Relaxed structures from a DFT study of Cu on Ge's site at the 30° Shockley partial in Ge (Fd-3m)

They can include metastable forms and reference structures, such as a clean host or a free molecule. Learned potentials proposed many of the starting structures, and made any amorphous part.

The defect in the perfect supercell (CuGe575, charge -3), relaxed in r2SCAN:
576
Lattice="20.8635 -19.6703 0 20.8635 19.6703 0 0 0 16.0607" pbc="T T T"
Ge 20.862 -17.215 -0.001
Ge 23.179 -16.392 0
Ge 16.228 -13.936 0
Ge 23.184 -13.933 0
Ge 18.545 -13.114 0
Ge 25.5 -13.111 -0.001
Ge 11.59 -10.656 0
Ge 18.548 -10.655 0
Ge 25.509 -10.651 0.001
Ge 13.909 -9.835 0
Ge 20.866 -9.836 -0.001
Ge 13.91 -7.377 -0.001
Ge 20.867 -7.377 0
Ge 27.827 -7.366 0.01
Ge 9.271 -6.555 -0.001
Ge 16.227 -6.557 0
Ge 23.185 -6.559 0
Ge 9.272 -4.096 0
Ge 16.229 -4.098 0
Ge 23.19 -4.1 0
Ge 4.63 -3.278 0
Ge 11.59 -3.275 0
Ge 18.549 -3.28 0
Ge 4.634 -0.819 -0.001
Ge 11.592 -0.816 0
Ge 18.548 -0.821 -0.001
Ge 25.508 -0.825 -0.001
Ge 32.447 -0.831 0.01
Ge 6.952 0.003 0
Ge 13.91 0.006 0
Ge 20.867 0 -0.001
Ge 34.772 2.45 0.001
Ge 6.957 2.462 -0.001
Ge 13.909 2.465 -0.001
Ge 20.863 2.459 -0.001
Ge 27.821 2.452 0
Ge 9.274 3.288 0
Ge 16.228 3.285 -0.001
Ge 23.183 3.279 -0.001
Ge 30.138 3.278 -0.001
Ge 37.088 3.276 -0.002
Ge 23.179 5.738 -0.001
Ge 30.134 5.736 0
Ge 18.539 6.566 0
Ge 25.498 6.557 -0.001
Ge 32.454 6.555 -0.001
Ge 25.496 9.017 -0.001
Ge 20.852 9.838 0
Ge 27.815 9.838 0
Ge 13.921 9.899 0.018
Ge 27.817 12.296 -0.001
Ge 16.169 13.081 0.017
Ge 23.174 13.112 -0.001
Ge 23.175 15.571 -0.001
Ge 20.854 19.665 0
Ge 19.7 -16.396 2.007
Ge 19.704 -13.937 2.008
Ge 26.666 -13.927 2.006
Ge 15.067 -13.115 2.007
Ge 22.021 -13.114 2.007
Ge 15.068 -10.656 2.008
Ge 22.026 -10.655 2.009
Ge 28.991 -10.641 2
Ge 10.431 -9.834 2.007
Ge 17.386 -9.835 2.007
Ge 24.343 -9.834 2.007
Ge 31.31 -9.816 1.99
Ge 10.432 -7.376 2.006
Ge 17.387 -7.377 2.008
Ge 24.336 -7.374 2.014
Ge 31.314 -7.353 1.978
Ge 12.749 -6.555 2.006
Ge 19.705 -6.559 2.007
Ge 26.652 -6.561 2.007
Ge 33.66 -6.59 1.96
Ge 5.793 -4.096 2.007
Ge 12.751 -4.097 2.007
Ge 19.709 -4.101 2.007
Ge 26.671 -4.101 2.008
Ge 33.598 -4.124 1.978
Ge 8.111 -3.276 2.007
Ge 15.069 -3.276 2.007
Ge 22.028 -3.281 2.007
Ge 28.995 -3.291 1.991
Ge 35.918 -3.298 1.99
Ge 1.157 -0.822 2.006
Ge 8.114 -0.817 2.007
Ge 15.069 -0.817 2.007
Ge 22.027 -0.822 2.007
Ge 28.984 -0.829 2.007
Ge 35.923 -0.837 2
Ge 3.474 0.001 2.008
Ge 10.432 0.005 2.008
Ge 17.389 0.001 2.007
Ge 24.346 -0.003 2.006
Ge 31.297 0.009 2.007
Ge 38.24 -0.01 2.003
Ge 38.246 2.45 2.006
Ge 3.479 2.46 2.007
Ge 10.434 2.463 2.007
Ge 17.386 2.459 2.006
Ge 24.343 2.456 2.007
Ge 31.29 2.463 2.014
Ge 5.796 3.284 2.007
Ge 12.751 3.288 2.008
Ge 19.704 3.281 2.007
Ge 26.662 3.276 2.006
Ge 33.612 3.276 2.006
Ge 12.752 5.746 2.002
Ge 19.7 5.741 2.006
Ge 26.658 5.735 2.007
Ge 33.612 5.734 2.008
Ge 8.12 6.569 2.004
Ge 15.075 6.556 2.016
Ge 22.019 6.559 2.007
Ge 28.976 6.558 2.007
Ge 15.061 9.009 1.997
Ge 22.016 9.019 2.005
Ge 28.975 9.017 2.007
Ge 17.377 9.842 2.01
Ge 24.336 9.836 2.007
Ge 17.389 12.303 1.996
Ge 24.338 12.296 2.006
Ge 19.706 13.108 2.015
Ge 26.656 13.116 2.007
Ge 19.696 15.568 2.001
Ge 22.013 16.389 2.007
Ge 20.862 -17.215 4.015
Ge 23.18 -16.391 4.015
Ge 16.225 -13.939 4.015
Ge 23.185 -13.932 4.015
Ge 18.543 -13.116 4.015
Ge 25.503 -13.109 4.014
Ge 11.589 -10.655 4.015
Ge 18.545 -10.657 4.016
Ge 25.508 -10.65 4.014
Ge 13.908 -9.835 4.015
Ge 20.863 -9.836 4.016
Ge 27.827 -9.83 4.01
Ge 13.908 -7.376 4.014
Ge 20.86 -7.377 4.019
Ge 27.827 -7.37 4.011
Ge 9.274 -6.555 4.014
Ge 16.225 -6.557 4.014
Ge 23.176 -6.559 4.019
Ge 30.153 -6.564 3.998
Ge 9.273 -4.096 4.015
Ge 16.229 -4.098 4.015
Ge 23.187 -4.099 4.016
Ge 30.143 -4.103 4.01
Ge 37.078 -4.106 4.005
Ge 4.633 -3.276 4.015
Ge 11.591 -3.276 4.015
Ge 18.548 -3.281 4.014
Ge 25.507 -3.282 4.013
Ge 32.467 -3.292 3.997
Ge 4.636 -0.818 4.015
Ge 11.592 -0.817 4.015
Ge 18.549 -0.824 4.013
Ge 25.503 -0.822 4.016
Ge 32.45 -0.831 4.011
Ge 39.402 -0.828 4.012
Ge 6.954 0.004 4.015
Ge 13.911 0.004 4.015
Ge 20.866 -0.001 4.014
Ge 27.823 -0.005 4.013
Ge 34.77 -0.011 4.01
Ge 34.769 2.449 4.014
Ge 6.958 2.464 4.015
Ge 13.911 2.462 4.015
Ge 20.864 2.458 4.014
Ge 27.819 2.455 4.016
Ge 9.276 3.287 4.015
Ge 16.233 3.274 4.02
Ge 23.183 3.278 4.014
Ge 30.134 3.285 4.018
Ge 37.086 3.272 4.014
Ge 9.279 5.747 4.013
Ge 16.229 5.729 4.019
Ge 23.18 5.737 4.013
Ge 30.132 5.742 4.019
Ge 11.597 6.571 4.013
Ge 18.544 6.559 4.017
Ge 25.499 6.557 4.014
Ge 32.452 6.557 4.015
Ge 11.595 9.031 4.005
Ge 18.54 9.019 4.012
Ge 25.498 9.016 4.014
Ge 13.918 9.843 4.009
Ge 20.86 9.836 4.017
Ge 27.816 9.839 4.013
Ge 13.894 12.305 4.005
Ge 20.871 12.296 4.018
Ge 27.82 12.297 4.012
Ge 16.223 13.103 4.009
Ge 23.187 13.113 4.019
Ge 23.179 15.572 4.014
Ge 18.534 16.382 4.012
Ge 20.857 19.666 4.014
Ge 19.701 -16.396 6.022
Ge 19.705 -13.936 6.022
Ge 26.665 -13.927 6.023
Ge 15.065 -13.117 6.022
Ge 22.023 -13.114 6.023
Ge 15.066 -10.658 6.023
Ge 22.026 -10.655 6.023
Ge 28.986 -10.644 6.023
Ge 10.43 -9.833 6.023
Ge 17.384 -9.836 6.023
Ge 24.345 -9.834 6.023
Ge 10.431 -7.375 6.023
Ge 17.381 -7.377 6.023
Ge 24.346 -7.374 6.023
Ge 31.299 -7.366 6.023
Ge 12.749 -6.555 6.023
Ge 19.696 -6.559 6.023
Ge 26.668 -6.56 6.023
Ge 33.626 -6.565 6.022
Ge 5.796 -4.095 6.023
Ge 12.75 -4.097 6.023
Ge 19.706 -4.1 6.023
Ge 26.667 -4.1 6.022
Ge 33.605 -4.104 6.022
Ge 8.113 -3.275 6.023
Ge 15.069 -3.277 6.023
Ge 22.025 -3.279 6.023
Ge 28.989 -3.287 6.022
Ge 35.928 -3.292 6.022
Ge 1.156 -0.822 6.022
Ge 8.116 -0.816 6.023
Ge 15.07 -0.819 6.023
Ge 22.024 -0.82 6.023
Ge 28.98 -0.827 6.022
Ge 35.924 -0.831 6.022
Ge 3.474 0.001 6.023
Ge 10.433 0.006 6.023
Ge 17.391 -0.008 6.023
Ge 24.343 -0.001 6.023
Ge 31.3 -0.007 6.022
Ge 38.243 -0.009 6.022
Ge 17.391 2.447 6.023
Ge 3.479 2.46 6.023
Ge 10.435 2.465 6.023
Ge 24.341 2.458 6.023
Ge 31.292 2.453 6.022
Ge 38.246 2.451 6.022
Ge 5.797 3.284 6.023
Ge 12.753 3.287 6.023
Ge 19.706 3.278 6.022
Ge 26.659 3.278 6.023
Ge 33.611 3.273 6.022
Ge 12.752 5.746 6.023
Ge 19.704 5.737 6.022
Ge 26.657 5.737 6.023
Ge 33.611 5.732 6.022
Ge 8.12 6.566 6.023
Ge 15.073 6.561 6.023
Ge 22.023 6.557 6.022
Ge 28.972 6.566 6.022
Ge 15.061 9.021 6.023
Ge 22.022 9.016 6.022
Ge 28.973 9.022 6.023
Ge 10.444 9.843 6.023
Ge 17.383 9.838 6.022
Ge 24.34 9.836 6.022
Ge 17.379 12.299 6.022
Ge 24.351 12.296 6.022
Ge 19.702 13.109 6.022
Ge 26.666 13.116 6.023
Ge 19.697 15.569 6.022
Ge 22.016 16.389 6.022
Ge 20.862 -17.215 8.031
Ge 23.18 -16.392 8.03
Ge 16.225 -13.939 8.03
Ge 23.185 -13.932 8.03
Ge 18.543 -13.116 8.03
Ge 25.503 -13.109 8.031
Ge 11.589 -10.655 8.03
Ge 18.546 -10.657 8.03
Ge 25.508 -10.65 8.031
Ge 13.907 -9.835 8.03
Ge 20.863 -9.836 8.03
Ge 27.827 -9.83 8.035
Ge 13.907 -7.376 8.031
Ge 20.86 -7.377 8.027
Ge 27.827 -7.37 8.034
Ge 9.274 -6.555 8.032
Ge 16.224 -6.557 8.031
Ge 23.176 -6.559 8.027
Ge 30.154 -6.564 8.047
Ge 9.273 -4.096 8.031
Ge 16.228 -4.098 8.031
Ge 23.187 -4.099 8.029
Ge 30.143 -4.103 8.035
Ge 37.078 -4.106 8.04
Ge 4.633 -3.276 8.03
Ge 11.591 -3.276 8.03
Ge 18.548 -3.281 8.032
Ge 25.507 -3.282 8.032
Ge 32.467 -3.292 8.046
Ge 4.637 -0.817 8.03
Ge 11.592 -0.817 8.03
Ge 18.548 -0.823 8.032
Ge 25.504 -0.822 8.029
Ge 32.45 -0.831 8.034
Ge 39.402 -0.828 8.033
Ge 6.954 0.005 8.03
Ge 13.911 0.004 8.03
Ge 20.866 -0.001 8.031
Ge 27.824 -0.005 8.032
Ge 34.77 -0.011 8.035
Ge 34.769 2.449 8.031
Ge 6.958 2.464 8.031
Ge 13.911 2.462 8.031
Ge 20.864 2.458 8.031
Ge 27.819 2.455 8.029
Ge 9.276 3.287 8.031
Ge 16.232 3.274 8.026
Ge 23.183 3.278 8.031
Ge 30.134 3.285 8.026
Ge 37.086 3.272 8.031
Ge 9.279 5.747 8.033
Ge 16.229 5.729 8.027
Ge 23.18 5.737 8.032
Ge 30.132 5.742 8.026
Ge 11.597 6.571 8.033
Ge 18.544 6.559 8.028
Ge 25.498 6.558 8.031
Ge 32.452 6.557 8.03
Ge 11.595 9.031 8.04
Ge 18.54 9.019 8.033
Ge 25.498 9.017 8.031
Ge 13.918 9.843 8.036
Ge 20.86 9.836 8.028
Ge 27.815 9.84 8.032
Ge 13.894 12.305 8.04
Ge 20.871 12.296 8.027
Ge 27.82 12.298 8.033
Ge 16.223 13.103 8.035
Ge 23.187 13.113 8.025
Ge 23.179 15.572 8.031
Ge 18.535 16.382 8.033
Ge 20.857 19.666 8.031
Ge 19.7 -16.396 10.038
Ge 19.704 -13.936 10.037
Ge 26.666 -13.927 10.039
Ge 15.067 -13.114 10.037
Ge 22.022 -13.114 10.038
Ge 15.068 -10.656 10.037
Ge 22.026 -10.655 10.037
Ge 28.992 -10.641 10.045
Ge 10.43 -9.835 10.038
Ge 17.386 -9.835 10.038
Ge 24.343 -9.834 10.039
Ge 10.432 -7.376 10.039
Ge 17.387 -7.377 10.038
Ge 24.337 -7.374 10.031
Ge 12.749 -6.556 10.039
Ge 19.705 -6.559 10.038
Ge 26.653 -6.561 10.038
Ge 5.793 -4.096 10.039
Ge 12.751 -4.097 10.038
Ge 19.709 -4.101 10.038
Ge 26.671 -4.101 10.038
Ge 8.111 -3.276 10.038
Ge 15.069 -3.276 10.038
Ge 22.028 -3.281 10.039
Ge 1.157 -0.822 10.039
Ge 8.114 -0.817 10.038
Ge 15.069 -0.817 10.039
Ge 22.027 -0.821 10.038
Ge 28.984 -0.829 10.037
Ge 35.923 -0.837 10.045
Ge 3.474 0.001 10.037
Ge 10.432 0.005 10.038
Ge 17.389 0.001 10.039
Ge 24.346 -0.003 10.039
Ge 31.297 0.009 10.037
Ge 38.24 -0.01 10.041
Ge 3.479 2.46 10.038
Ge 10.434 2.463 10.039
Ge 17.386 2.459 10.039
Ge 24.342 2.456 10.038
Ge 31.29 2.463 10.031
Ge 38.246 2.45 10.039
Ge 5.797 3.284 10.038
Ge 12.751 3.288 10.038
Ge 19.704 3.282 10.038
Ge 26.661 3.276 10.038
Ge 33.612 3.276 10.038
Ge 12.752 5.747 10.044
Ge 19.699 5.741 10.04
Ge 26.658 5.736 10.038
Ge 33.612 5.734 10.037
Ge 8.12 6.569 10.042
Ge 15.075 6.557 10.03
Ge 22.019 6.56 10.038
Ge 28.976 6.558 10.038
Ge 15.06 9.01 10.049
Ge 22.016 9.019 10.04
Ge 28.975 9.017 10.038
Ge 17.377 9.842 10.035
Ge 24.336 9.837 10.038
Ge 17.389 12.303 10.049
Ge 24.338 12.296 10.039
Ge 19.706 13.108 10.029
Ge 26.656 13.116 10.039
Ge 19.696 15.569 10.043
Ge 22.014 16.389 10.038
Ge 31.31 -9.816 10.056
Ge 31.314 -7.353 10.067
Ge 33.66 -6.589 10.085
Ge 33.598 -4.123 10.066
Ge 28.995 -3.291 10.054
Ge 35.919 -3.298 10.055
Ge 20.862 -17.215 12.046
Ge 23.179 -16.392 12.045
Ge 16.228 -13.936 12.044
Ge 23.184 -13.933 12.045
Ge 18.545 -13.114 12.046
Ge 25.501 -13.111 12.046
Ge 11.59 -10.656 12.046
Ge 18.548 -10.655 12.045
Ge 25.509 -10.651 12.045
Ge 13.908 -9.835 12.046
Ge 20.866 -9.835 12.046
Ge 13.91 -7.377 12.046
Ge 20.867 -7.377 12.045
Ge 27.828 -7.366 12.035
Ge 9.271 -6.555 12.046
Ge 16.227 -6.557 12.046
Ge 23.185 -6.559 12.046
Ge 9.272 -4.096 12.046
Ge 16.229 -4.098 12.046
Ge 23.19 -4.099 12.045
Ge 30.17 -4.122 12.048
Ge 4.63 -3.278 12.046
Ge 11.59 -3.275 12.046
Ge 18.549 -3.28 12.046
Ge 25.511 -3.285 12.048
Ge 4.634 -0.819 12.046
Ge 11.592 -0.816 12.046
Ge 18.548 -0.821 12.046
Ge 25.508 -0.825 12.046
Ge 32.447 -0.83 12.034
Ge 39.402 -0.83 12.049
Ge 6.952 0.003 12.045
Ge 13.91 0.006 12.046
Ge 20.867 0 12.046
Ge 27.828 -0.007 12.048
Ge 34.772 2.45 12.044
Ge 6.957 2.462 12.046
Ge 13.909 2.465 12.047
Ge 20.863 2.459 12.046
Ge 27.821 2.452 12.045
Ge 9.274 3.288 12.046
Ge 16.228 3.285 12.046
Ge 23.183 3.279 12.046
Ge 30.138 3.278 12.045
Ge 37.088 3.276 12.046
Ge 9.28 5.746 12.049
Ge 16.22 5.744 12.049
Ge 23.179 5.738 12.046
Ge 30.134 5.736 12.045
Ge 11.594 6.586 12.048
Ge 18.539 6.566 12.046
Ge 25.498 6.557 12.046
Ge 32.453 6.555 12.046
Ge 25.496 9.017 12.046
Ge 20.852 9.839 12.045
Ge 27.815 9.838 12.046
Ge 13.921 9.9 12.028
Ge 20.854 12.299 12.048
Ge 27.817 12.296 12.046
Ge 16.17 13.081 12.027
Ge 23.174 13.112 12.046
Ge 23.175 15.572 12.046
Ge 18.519 16.379 12.047
Ge 20.855 19.666 12.045
Ge 27.823 -9.827 12.053
Ge 30.151 -6.588 12.103
Ge 37.068 -4.123 12.071
Ge 32.489 -3.28 12.101
Ge 34.767 -0.007 12.053
Ge 11.607 9.045 12.071
Ge 18.529 9.026 12.05
Ge 13.828 12.352 12.191
Ge 19.706 -16.386 14.053
Ge 19.71 -13.929 14.053
Ge 26.658 -13.94 14.053
Ge 15.067 -13.116 14.053
Ge 22.027 -13.109 14.053
Ge 15.069 -10.657 14.053
Ge 22.031 -10.651 14.053
Ge 28.992 -10.66 14.053
Ge 10.43 -9.835 14.053
Ge 17.387 -9.836 14.053
Ge 24.348 -9.832 14.053
Ge 31.277 -9.77 14.053
Ge 10.431 -7.376 14.053
Ge 17.388 -7.377 14.053
Ge 24.35 -7.372 14.053
Ge 31.457 -7.318 14.053
Ge 12.75 -6.556 14.053
Ge 19.706 -6.559 14.053
Ge 26.669 -6.564 14.053
Cu 33.611 -6.553 14.053
Ge 33.612 -4.268 14.051
Ge 5.793 -4.096 14.053
Ge 12.751 -4.097 14.053
Ge 19.709 -4.1 14.053
Ge 26.679 -4.103 14.053
Ge 8.111 -3.275 14.053
Ge 15.069 -3.276 14.053
Ge 22.029 -3.281 14.053
Ge 29.003 -3.295 14.053
Ge 35.864 -3.282 14.052
Ge 1.152 -0.826 14.053
Ge 8.114 -0.816 14.053
Ge 15.069 -0.817 14.053
Ge 22.027 -0.821 14.053
Ge 28.989 -0.835 14.053
Ge 35.941 -0.832 14.053
Ge 3.468 -0.004 14.053
Ge 10.431 0.007 14.053
Ge 17.389 0.001 14.053
Ge 24.347 -0.003 14.053
Ge 31.306 -0.005 14.052
Ge 38.246 0.008 14.053
Ge 3.473 2.453 14.053
Ge 10.434 2.465 14.053
Ge 17.386 2.46 14.053
Ge 24.343 2.456 14.053
Ge 31.294 2.451 14.053
Ge 38.256 2.462 14.053
Ge 5.788 3.274 14.053
Ge 12.751 3.292 14.053
Ge 19.704 3.283 14.053
Ge 26.662 3.276 14.053
Ge 33.613 3.273 14.053
Ge 19.698 5.742 14.053
Ge 26.658 5.735 14.053
Ge 33.613 5.732 14.053
Ge 12.751 5.751 14.053
Ge 8.105 6.558 14.053
Ge 15.066 6.583 14.053
Ge 22.018 6.56 14.053
Ge 28.976 6.558 14.053
Ge 15.036 9.042 14.053
Ge 22.014 9.02 14.053
Ge 28.975 9.017 14.053
Ge 24.335 9.837 14.053
Ge 17.362 9.852 14.053
Ge 17.349 12.314 14.053
Ge 24.337 12.296 14.053
Ge 19.677 13.106 14.053
Ge 26.655 13.115 14.053
Ge 19.69 15.566 14.053
Ge 22.008 16.386 14.053
Ge 13.827 12.35 15.914
Ge 30.15 -6.588 16.003
Ge 37.067 -4.123 16.035
Ge 32.489 -3.281 16.002
Ge 11.607 9.044 16.035
Ge 27.823 -9.827 16.053
Ge 30.171 -4.122 16.057
Ge 25.511 -3.285 16.058
Ge 39.402 -0.83 16.057
Ge 27.828 -0.007 16.058
Ge 34.766 -0.007 16.052
Ge 9.28 5.746 16.057
Ge 16.22 5.743 16.058
Ge 11.594 6.585 16.059
Ge 18.53 9.026 16.056
Ge 20.854 12.298 16.057
Ge 18.518 16.379 16.058
